Relaxed crystal structures

Bi2Ge2O7 (C2/m), relaxed in HSE06:
{"group": "C2/m", "cell": {"a": 7.284, "b": 9.313, "c": 4.923, "beta": 100.16}, "sites": [["Bi", "4g", 0, 0.3052, 0], ["Ge", "4i", 0.227, 0, 0.4257], ["O", "2c", 0, 0, 0.5], ["O", "4i", 0.3834, 0, 0.7447], ["O", "8j", 0.2568, 0.1553, 0.2414]]}

AlNbO4 (Cmmm), relaxed in HSE06:
{"group": "Cmmm", "cell": {"a": 6.359, "b": 6.495, "c": 2.977}, "sites": [["Al", "2a", 0, 0, 0], ["Nb", "2c", 0.5, 0, 0.5], ["O", "4i", 0, 0.3001, 0], ["O", "4h", 0.1922, 0, 0.5]]}

PbB2Se4 (I422), relaxed in HSE06:
{"group": "I422", "cell": {"a": 7.536, "c": 5.5}, "sites": [["Pb", "2a", 0, 0, 0], ["B", "4c", 0, 0.5, 0], ["Se", "8j", 0.1442, 0.6442, 0.25]]}

PbB2Se4 (Pmna), relaxed in HSE06:
{"group": "Pmna", "cell": {"a": 12.945, "b": 4.856, "c": 4.722}, "sites": [["Pb", "2a", 0, 0, 0], ["B", "4g", 0.25, 0.2636, 0.25], ["Se", "4e", 0.3422, 0, 0], ["Se", "4f", 0.152, 0.5, 0]]}

Sr4AsI5 (C2/m), relaxed in HSE06:
{"group": "C2/m", "cell": {"a": 20.461, "b": 4.682, "c": 9.263, "beta": 104.2}, "sites": [["Sr", "4i", 0.1557, 0, 0.0925], ["Sr", "4i", 0.4991, 0, 0.7728], ["As", "2a", 0, 0, 0], ["I", "2c", 0, 0, 0.5], ["I", "4i", 0.3299, 0, 0.1553], ["I", "4i", 0.3331, 0, 0.659]]}
